Relaxed structures from a DFT study of CH3C(CH3)NC(CH3)N adsorbed on Cu(111)

They can include metastable forms and reference structures, such as a clean host or a free molecule. Learned potentials proposed many of the starting structures, and made any amorphous part.

A slab (C5Cu64H9N2), relaxed in rev-vdW-DF2 with the first 32 atoms held:
80
Lattice="10.2041 0 0 -5.102 8.837 0 0 0 25" pbc="T T F"
Cu 1.276 0.736 6
Cu 3.826 0.736 6
Cu 6.378 0.736 6
Cu 8.929 0.736 6
Cu 0 2.946 6
Cu 2.551 2.946 6
Cu 5.102 2.946 6
Cu 7.653 2.946 6
Cu -1.276 5.155 6
Cu 1.275 5.155 6
Cu 3.826 5.155 6
Cu 6.378 5.155 6
Cu -2.551 7.364 6
Cu 0 7.364 6
Cu 2.551 7.364 6
Cu 5.102 7.364 6
Cu 0 0 8.083
Cu 2.551 0 8.083
Cu 5.102 0 8.083
Cu 7.653 0 8.083
Cu -1.276 2.209 8.083
Cu 1.275 2.209 8.083
Cu 3.826 2.209 8.083
Cu 6.378 2.209 8.083
Cu -2.551 4.418 8.083
Cu 0 4.418 8.083
Cu 2.551 4.418 8.083
Cu 5.102 4.418 8.083
Cu -3.827 6.628 8.083
Cu -1.276 6.628 8.083
Cu 1.276 6.628 8.083
Cu 3.826 6.628 8.083
Cu 2.526 1.498 10.129
Cu 5.068 1.5 10.136
Cu -1.31 3.7 10.145
Cu 1.247 3.691 10.136
Cu 6.344 3.693 10.139
Cu -2.583 5.914 10.142
Cu -0.033 5.911 10.141
Cu -3.86 8.116 10.148
Cu -1.306 8.131 10.132
Cu 1.247 8.118 10.145
Cu -0.051 1.473 10.185
Cu 7.644 1.476 10.189
Cu 3.794 3.732 10.195
Cu 2.533 5.902 10.152
Cu 5.064 5.904 10.155
Cu 3.799 8.126 10.175
Cu 1.279 0.782 12.182
Cu 3.789 0.768 12.215
Cu 6.303 0.773 12.195
Cu -0.041 2.977 12.188
Cu 2.508 2.959 12.211
Cu 5.068 2.967 12.216
Cu 7.609 2.974 12.208
Cu 1.197 5.145 12.178
Cu 6.384 5.148 12.184
Cu -1.312 5.178 12.217
Cu -2.551 7.388 12.199
Cu -0.066 7.391 12.199
Cu 2.418 7.385 12.16
Cu 5.178 7.42 12.189
Cu 8.895 0.787 12.393
Cu 3.755 5.126 12.364
N 3.918 6.728 13.488
N 8.919 0.035 14.424
C 3.416 7.494 14.405
H -0.954 2.564 14.74
H 0.742 2.149 15.095
H 1.951 6.106 15.102
C 9.576 0.543 15.415
C -0.303 2 15.423
C 2.375 7.072 15.407
H 1.569 7.821 15.46
H 5.088 7.499 16.305
H -0.386 2.408 16.443
H 2.805 6.968 16.416
C 5.021 8.566 16.553
H 0.924 0.097 16.81
H 4.397 8.688 17.454

A slab (C5Cu64H9N2), relaxed in rev-vdW-DF2 with the first 32 atoms held:
80
Lattice="10.2041 0 0 -5.102 8.837 0 0 0 25" pbc="T T F"
Cu 1.276 0.736 6
Cu 3.826 0.736 6
Cu 6.378 0.736 6
Cu 8.929 0.736 6
Cu 0 2.946 6
Cu 2.551 2.946 6
Cu 5.102 2.946 6
Cu 7.653 2.946 6
Cu -1.276 5.155 6
Cu 1.275 5.155 6
Cu 3.826 5.155 6
Cu 6.378 5.155 6
Cu -2.551 7.364 6
Cu 0 7.364 6
Cu 2.551 7.364 6
Cu 5.102 7.364 6
Cu 0 0 8.083
Cu 2.551 0 8.083
Cu 5.102 0 8.083
Cu 7.653 0 8.083
Cu -1.276 2.209 8.083
Cu 1.275 2.209 8.083
Cu 3.826 2.209 8.083
Cu 6.378 2.209 8.083
Cu -2.551 4.418 8.083
Cu 0 4.418 8.083
Cu 2.551 4.418 8.083
Cu 5.102 4.418 8.083
Cu -3.827 6.628 8.083
Cu -1.276 6.628 8.083
Cu 1.276 6.628 8.083
Cu 3.826 6.628 8.083
Cu -0.027 1.488 10.148
Cu 5.07 1.489 10.142
Cu -1.306 3.7 10.147
Cu 6.349 3.704 10.144
Cu -2.581 5.911 10.141
Cu -3.85 8.11 10.132
Cu -1.309 8.111 10.136
Cu 1.244 8.117 10.143
Cu 3.802 8.116 10.148
Cu 2.516 1.506 10.167
Cu 7.623 1.49 10.154
Cu 1.25 3.702 10.155
Cu 3.791 3.705 10.164
Cu -0.013 5.899 10.171
Cu 2.526 5.901 10.158
Cu 5.051 5.901 10.184
Cu 1.227 0.726 12.194
Cu 3.8 0.734 12.192
Cu 6.338 0.757 12.221
Cu 8.888 0.76 12.223
Cu -0.072 2.942 12.192
Cu 5.103 2.946 12.179
Cu 7.616 2.969 12.222
Cu -1.321 5.179 12.212
Cu 1.208 5.203 12.246
Cu 6.362 5.176 12.21
Cu -2.585 7.383 12.216
Cu -0.043 7.393 12.212
Cu 2.517 7.432 12.184
Cu 5.082 7.407 12.21
Cu 2.484 2.88 12.251
Cu 3.844 5.247 12.303
N 2.618 4.346 13.517
C 2.277 4.425 14.773
H 3.262 0.933 14.921
H 3.077 6.397 15.055
N 1.449 3.475 15.337
H 0.662 0.5 15.352
H 3.92 2.526 15.376
C 3.186 1.759 15.653
C 1.779 2.284 15.672
C 2.634 5.589 15.651
C 0.706 1.324 16.086
H -0.271 1.82 16.119
H 1.741 5.954 16.179
H 3.361 5.266 16.416
H 3.443 1.334 16.636
H 0.935 0.871 17.063

A slab (C5Cu64H9N2), relaxed in rev-vdW-DF2 with the first 32 atoms held:
80
Lattice="10.2041 0 0 -5.102 8.837 0 0 0 25" pbc="T T F"
Cu 1.276 0.736 6
Cu 3.826 0.736 6
Cu 6.378 0.736 6
Cu 8.929 0.736 6
Cu 0 2.946 6
Cu 2.551 2.946 6
Cu 5.102 2.946 6
Cu 7.653 2.946 6
Cu -1.276 5.155 6
Cu 1.275 5.155 6
Cu 3.826 5.155 6
Cu 6.378 5.155 6
Cu -2.551 7.364 6
Cu 0 7.364 6
Cu 2.551 7.364 6
Cu 5.102 7.364 6
Cu 0 0 8.083
Cu 2.551 0 8.083
Cu 5.102 0 8.083
Cu 7.653 0 8.083
Cu -1.276 2.209 8.083
Cu 1.275 2.209 8.083
Cu 3.826 2.209 8.083
Cu 6.378 2.209 8.083
Cu -2.551 4.418 8.083
Cu 0 4.418 8.083
Cu 2.551 4.418 8.083
Cu 5.102 4.418 8.083
Cu -3.827 6.628 8.083
Cu -1.276 6.628 8.083
Cu 1.276 6.628 8.083
Cu 3.826 6.628 8.083
Cu -0.02 1.494 10.13
Cu 5.071 1.487 10.146
Cu 1.24 3.703 10.129
Cu 3.8 3.702 10.136
Cu -2.579 5.914 10.14
Cu -0.034 5.908 10.131
Cu 2.516 5.906 10.13
Cu 5.075 5.915 10.143
Cu -3.854 8.12 10.147
Cu 1.252 8.121 10.145
Cu 3.8 8.116 10.142
Cu 2.55 1.482 10.183
Cu 7.618 1.504 10.175
Cu -1.335 3.689 10.182
Cu 6.36 3.687 10.184
Cu -1.299 8.144 10.187
Cu 6.391 0.688 12.188
Cu 8.929 0.742 12.176
Cu 1.237 0.761 12.214
Cu -0.029 2.967 12.184
Cu 2.469 3.001 12.186
Cu 5.01 3.037 12.163
Cu -1.313 5.191 12.198
Cu 1.235 5.178 12.209
Cu 3.778 5.202 12.196
Cu 6.341 5.219 12.19
Cu -0.037 7.335 12.188
Cu -2.591 7.397 12.211
Cu 2.534 7.363 12.199
Cu 5.07 7.392 12.223
Cu 3.75 0.766 12.385
Cu 7.645 2.995 12.395
N 5.211 1.437 13.538
C 5.644 2.245 14.447
N 7.039 2.586 14.445
H -0.789 3.525 14.755
H -0.316 1.825 15.013
H 3.726 2.758 15.235
C 7.827 2.219 15.402
C -0.948 2.648 15.399
H 4.966 4.04 15.411
C 4.782 2.955 15.457
H 6.475 0.766 16.283
H -0.609 2.866 16.424
C 7.409 1.294 16.511
H 5.007 2.623 16.483
H 8.204 0.55 16.676
H 7.292 1.848 17.457

A slab (C5Cu64H9N2), relaxed in rev-vdW-DF2 with the first 32 atoms held:
80
Lattice="10.2041 0 0 -5.102 8.837 0 0 0 25" pbc="T T F"
Cu 1.276 0.736 6
Cu 3.826 0.736 6
Cu 6.378 0.736 6
Cu 8.929 0.736 6
Cu 0 2.946 6
Cu 2.551 2.946 6
Cu 5.102 2.946 6
Cu 7.653 2.946 6
Cu -1.276 5.155 6
Cu 1.275 5.155 6
Cu 3.826 5.155 6
Cu 6.378 5.155 6
Cu -2.551 7.364 6
Cu 0 7.364 6
Cu 2.551 7.364 6
Cu 5.102 7.364 6
Cu 0 0 8.083
Cu 2.551 0 8.083
Cu 5.102 0 8.083
Cu 7.653 0 8.083
Cu -1.276 2.209 8.083
Cu 1.275 2.209 8.083
Cu 3.826 2.209 8.083
Cu 6.378 2.209 8.083
Cu -2.551 4.418 8.083
Cu 0 4.418 8.083
Cu 2.551 4.418 8.083
Cu 5.102 4.418 8.083
Cu -3.827 6.628 8.083
Cu -1.276 6.628 8.083
Cu 1.276 6.628 8.083
Cu 3.826 6.628 8.083
Cu 2.519 1.489 10.141
Cu 7.627 1.488 10.149
Cu 3.799 3.704 10.144
Cu 6.348 3.7 10.147
Cu 5.073 5.91 10.141
Cu -3.859 8.111 10.136
Cu -1.306 8.117 10.143
Cu 1.252 8.116 10.149
Cu 3.803 8.11 10.132
Cu -0.034 1.506 10.166
Cu 5.072 1.49 10.154
Cu -1.3 3.702 10.156
Cu 1.241 3.706 10.163
Cu -2.562 5.898 10.172
Cu -0.025 5.901 10.158
Cu 2.501 5.901 10.183
Cu 1.251 0.733 12.191
Cu 8.881 0.726 12.195
Cu 3.788 0.757 12.221
Cu 6.337 0.759 12.223
Cu -0.064 2.878 12.25
Cu 2.553 2.947 12.178
Cu 7.583 2.941 12.193
Cu 5.066 2.969 12.222
Cu 3.812 5.176 12.21
Cu 6.334 5.178 12.213
Cu -2.593 7.393 12.213
Cu -0.033 7.432 12.185
Cu 2.532 7.407 12.21
Cu 5.07 7.382 12.216
Cu -1.341 5.202 12.25
Cu 1.293 5.248 12.3
N 0.072 4.343 13.516
C -0.243 4.404 14.779
H 0.89 0.957 14.914
H 0.497 6.401 15.056
H 8.519 0.418 15.375
H 1.484 2.579 15.351
N -1.025 3.423 15.355
C 0.789 1.782 15.643
C -0.639 2.246 15.684
C 0.096 5.574 15.657
C 8.54 1.241 16.112
H 7.544 1.695 16.161
H -0.795 5.904 16.21
H 0.852 5.271 16.402
H 1.081 1.374 16.624
H 8.802 0.795 17.083

A slab (C5Cu64H9N2), relaxed in rev-vdW-DF2 with the first 32 atoms held:
80
Lattice="10.2041 0 0 -5.102 8.837 0 0 0 25" pbc="T T F"
Cu 1.276 0.736 6
Cu 3.826 0.736 6
Cu 6.378 0.736 6
Cu 8.929 0.736 6
Cu 0 2.946 6
Cu 2.551 2.946 6
Cu 5.102 2.946 6
Cu 7.653 2.946 6
Cu -1.276 5.155 6
Cu 1.275 5.155 6
Cu 3.826 5.155 6
Cu 6.378 5.155 6
Cu -2.551 7.364 6
Cu 0 7.364 6
Cu 2.551 7.364 6
Cu 5.102 7.364 6
Cu 0 0 8.083
Cu 2.551 0 8.083
Cu 5.102 0 8.083
Cu 7.653 0 8.083
Cu -1.276 2.209 8.083
Cu 1.275 2.209 8.083
Cu 3.826 2.209 8.083
Cu 6.378 2.209 8.083
Cu -2.551 4.418 8.083
Cu 0 4.418 8.083
Cu 2.551 4.418 8.083
Cu 5.102 4.418 8.083
Cu -3.827 6.628 8.083
Cu -1.276 6.628 8.083
Cu 1.276 6.628 8.083
Cu 3.826 6.628 8.083
Cu -0.028 1.495 10.133
Cu 2.513 1.496 10.129
Cu -1.302 3.693 10.143
Cu 3.793 3.686 10.131
Cu 6.348 3.697 10.145
Cu -2.578 5.909 10.143
Cu 2.511 5.9 10.146
Cu 5.076 5.907 10.138
Cu -3.858 8.128 10.13
Cu -1.302 8.107 10.146
Cu 3.793 8.115 10.144
Cu 5.093 1.466 10.18
Cu 7.603 1.477 10.189
Cu 1.242 3.732 10.197
Cu -0.019 5.902 10.162
Cu 1.244 8.125 10.174
Cu 1.235 0.762 12.214
Cu 3.746 0.774 12.181
Cu 8.926 0.771 12.19
Cu -0.042 2.96 12.209
Cu 2.518 2.957 12.211
Cu 5.062 2.97 12.191
Cu 7.615 2.971 12.207
Cu -1.359 5.143 12.183
Cu 3.83 5.144 12.172
Cu 6.336 5.172 12.221
Cu -2.63 7.385 12.2
Cu -0.152 7.41 12.197
Cu 2.605 7.387 12.153
Cu 5.09 7.382 12.194
Cu 6.348 0.782 12.389
Cu 1.255 5.123 12.366
N 1.12 6.726 13.495
N 6.317 0.032 14.432
C 1.623 7.492 14.408
H 5.934 2.551 14.785
H 4.229 2.093 15.016
H 3.051 6.085 15.146
C 5.609 0.512 15.401
C 5.253 1.961 15.414
C 2.67 7.081 15.407
H 3.504 7.801 15.401
H -0.069 7.438 16.256
H 5.257 2.352 16.443
H 2.261 7.054 16.43
C -0.074 8.507 16.502
H -1.112 8.823 16.686
H 0.478 8.665 17.444
